Relaxed surfaces of OS4Cd5 (I-4)

Miller indices refer to the conventional cell with roughly a = 9.0 Å, c = 5.7 Å. A slab's termination, or an adsorbate's site, needn't be the most stable one. Unless it was free, the lattice is the bulk crystal's, which may come from another functional.

A (120) slab (30 Cd, 6 O and 24 S atoms), relaxed in r2SCAN:
60
Lattice="5.7061 0 0 0 20.1643 0 0 0 24.8299" pbc="T T F"
S 2.788 2.046 7.142
S 2.826 6.142 7.079
S 2.874 17.973 7.13
S 2.83 14.178 7.176
Cd 4.042 4.087 7.697
Cd 3.947 20.116 7.651
O 2.983 10.101 7.795
Cd 3.764 12.029 7.823
Cd 3.862 8.209 7.885
Cd 4.221 16.069 7.961
Cd 1.505 6.04 9.23
Cd 1.383 17.936 9.176
Cd 1.389 14.329 9.26
S 0.082 20.124 9.338
Cd 1.669 1.964 9.406
Cd 1.542 10.123 9.396
S 0.063 12.167 9.37
O 0.097 16.132 9.423
S 0.071 3.958 9.473
S 0.063 8.091 9.513
S 2.944 18.117 11.226
Cd 4.175 0.185 11.321
O 2.906 2.011 11.291
S 2.966 14.206 11.311
Cd 4.609 16.169 11.32
S 2.892 6.048 11.4
Cd 4.154 3.842 11.469
Cd 4.391 12.109 11.51
S 2.931 10.028 11.56
Cd 4.486 8.021 11.729
Cd 1.633 2.061 13.101
S 0.078 0.054 13.27
Cd 1.538 18.138 13.32
S 0.038 4.034 13.43
Cd 1.301 6.241 13.361
O 0.053 8.071 13.539
Cd 1.322 9.898 13.508
Cd 1.756 14.077 13.509
S 0.113 16.041 13.519
S 0.091 12.129 13.604
S 2.916 1.991 15.317
S 2.924 6.124 15.357
Cd 4.522 8.118 15.424
O 2.95 14.115 15.407
Cd 4.395 20.124 15.434
S 2.935 10.123 15.492
S 2.916 18.08 15.46
Cd 4.358 4.043 15.6
Cd 4.242 15.917 15.57
Cd 4.236 12.31 15.654
Cd 1.009 1.873 16.945
Cd 1.368 14.177 16.869
Cd 0.911 18.218 17.006
O 0.129 20.145 17.035
Cd 1.188 5.995 17.133
Cd 1.094 10.131 17.179
S 5.641 8.036 17.688
S 0.021 12.274 17.7
S 5.683 16.068 17.654
S 5.679 3.94 17.75

A (312) slab (30 Cd, 6 O and 24 S atoms), relaxed in r2SCAN with the first 20 atoms held:
60
Lattice="6.9857 0 0 2.3248 16.4668 0 0 0 24.9019" pbc="T T F"
Cd 2.235 3.991 11.224
Cd 4.658 0.822 11.43
S 4.688 3.352 11.399
S 6.924 9.887 11.387
O 4.655 13.172 11.43
Cd 2.566 13.913 11.382
S 2.297 6.525 11.462
Cd 4.614 10.955 11.452
S 2.387 16.456 11.472
Cd 6.881 7.362 11.661
Cd 5.725 13.872 13.241
S 1.104 3.301 13.404
O 5.82 6.586 13.447
Cd 3.731 7.327 13.399
Cd 8.148 10.703 13.447
S 8.178 13.233 13.416
Cd 5.779 4.369 13.469
S 3.552 9.87 13.489
S 5.787 16.406 13.478
Cd 1.06 0.776 13.678
S 0.154 0.2 7.153
S 4.637 3.338 7.224
S 2.299 6.568 7.182
S 4.852 13.237 7.254
Cd 4.886 0.952 7.733
O 6.93 9.803 7.657
Cd 5.137 10.864 7.738
Cd 2.68 14.296 7.736
Cd 7.248 7.746 7.845
Cd 2.444 4.219 7.945
Cd 8.137 10.648 9.226
Cd 5.997 3.996 9.26
Cd 3.434 7.334 9.308
Cd 1.081 1.072 9.36
O 1.133 3.291 9.416
S 3.524 9.88 9.382
S 8.157 13.176 9.389
S 5.71 16.433 9.432
S 5.824 6.519 9.498
Cd 5.693 13.881 9.571
Cd 6.84 7.298 15.319
S 2.296 6.556 15.391
S 4.586 13.197 15.421
Cd 4.841 0.702 15.54
S 4.668 3.252 15.454
S 6.993 9.846 15.536
Cd 2.254 14.235 15.547
O 9.287 16.457 15.46
Cd 2.261 4.031 15.597
Cd 4.637 10.687 15.67
Cd 1.32 0.855 16.938
Cd 3.686 7.79 17.065
Cd 1.639 10.954 17.101
Cd 6.144 14.159 17.088
Cd 6.055 4.36 17.2
O 3.409 9.855 17.227
S 3.553 0.063 17.637
S 5.849 6.76 17.607
S 1.161 3.196 17.71
S 8.347 13.3 17.738

A (100) slab (15 Cd, 3 O and 12 S atoms), relaxed in r2SCAN:
30
Lattice="5.7061 0 0 0 9.0177 0 0 0 29.1145" pbc="T T F"
S 3.063 1.115 7.99
Cd 1.431 8.479 8.283
S 5.555 6.902 8.951
Cd 1.967 2.659 9.6
Cd 4.315 8.904 9.96
O 2.734 4.433 10.331
Cd 1.475 6.077 10.807
S 5.652 1.839 10.894
Cd 4.15 3.775 11.793
S 2.748 8.109 11.785
S 5.679 5.492 12.772
Cd 1.161 0.798 12.904
S 2.821 2.569 13.647
Cd 4.332 7.428 13.683
O 5.627 0 14.557
Cd 1.473 4.509 14.557
Cd 4.332 1.59 15.431
S 2.821 6.449 15.467
Cd 1.161 8.22 16.211
S 5.679 3.526 16.343
S 2.748 0.908 17.329
Cd 4.15 5.243 17.321
S 5.652 7.179 18.22
Cd 1.475 2.941 18.308
O 2.734 4.585 18.783
Cd 4.315 0.113 19.155
Cd 1.967 6.359 19.514
S 5.555 2.116 20.163
Cd 1.431 0.538 20.832
S 3.063 7.903 21.124

A (130) slab (40 Cd, 8 O and 32 S atoms), relaxed in r2SCAN with the first 30 atoms held:
80
Lattice="11.4122 0 0 2.8531 14.2583 0 0 0 25.7866" pbc="T T F"
Cd 7.312 14.024 10.825
Cd 13.018 14.024 10.825
S 2.854 1.71 11.215
S 8.56 1.71 11.215
Cd 4.1 3.886 11.626
Cd 9.806 3.886 11.626
O 2.853 5.703 11.859
O 8.559 5.703 11.859
Cd 4.1 7.521 12.093
Cd 9.806 7.521 12.093
S 2.854 9.696 12.504
S 8.56 9.696 12.504
Cd 4.459 11.641 12.893
Cd 10.165 11.641 12.893
S 2.852 13.614 13.001
S 8.558 13.614 13.001
Cd 1.427 1.426 13.285
Cd 7.133 1.426 13.285
S 5.705 3.496 13.57
S 11.412 3.496 13.57
Cd 1.606 5.469 13.677
Cd 7.312 5.469 13.677
S 5.707 7.414 14.066
S 11.413 7.414 14.066
Cd 6.953 9.589 14.477
Cd 12.66 9.589 14.477
O 5.706 11.407 14.711
O 11.412 11.407 14.711
Cd 6.953 13.224 14.945
Cd 12.66 13.224 14.945
S 2.577 1.957 6.887
S 8.488 2.125 7.038
Cd 3.712 3.911 7.749
S 2.693 6.183 7.726
S 8.359 6.27 7.736
Cd 10.299 0.885 7.819
Cd 9.608 4.205 7.933
S 2.732 10.27 8.131
S 8.46 10.301 8.155
Cd 3.968 8.129 8.451
Cd 9.692 8.194 8.484
Cd 1.611 1.741 9.075
Cd 6.936 1.762 9.15
Cd 3.916 12.167 9.066
Cd 9.541 12.269 9.095
O 3.002 14.16 9.095
O 8.752 14.18 9.273
S 5.608 3.909 9.517
S 11.404 3.806 9.611
Cd 1.605 5.791 9.966
Cd 7.249 5.82 9.989
S 11.464 7.841 10.183
S 5.74 7.894 10.189
Cd 12.897 9.938 10.332
Cd 7.213 9.967 10.334
S 5.743 12.019 10.717
S 11.484 11.999 10.7
S 2.773 1.081 15.39
S 8.488 1.089 15.385
Cd 9.814 3.223 15.619
Cd 4.229 3.131 15.652
S 2.821 5.196 15.866
S 8.415 5.287 16.017
Cd 4.425 7.333 16.102
Cd 4.148 11.319 16.202
Cd 9.785 11.305 16.168
Cd 10.065 7.334 16.295
S 2.781 9.244 16.508
S 8.475 9.257 16.51
Cd 0.689 0.948 16.833
Cd 6.447 1.058 16.911
S 2.615 12.988 17.118
S 8.355 13.085 17.103
O 11.277 2.816 17.17
O 5.67 2.958 17.246
Cd 12.185 4.645 17.341
Cd 6.291 4.946 17.485
Cd 2.522 7.206 18.298
S 11.538 6.752 18.401
S 5.015 6.843 18.51
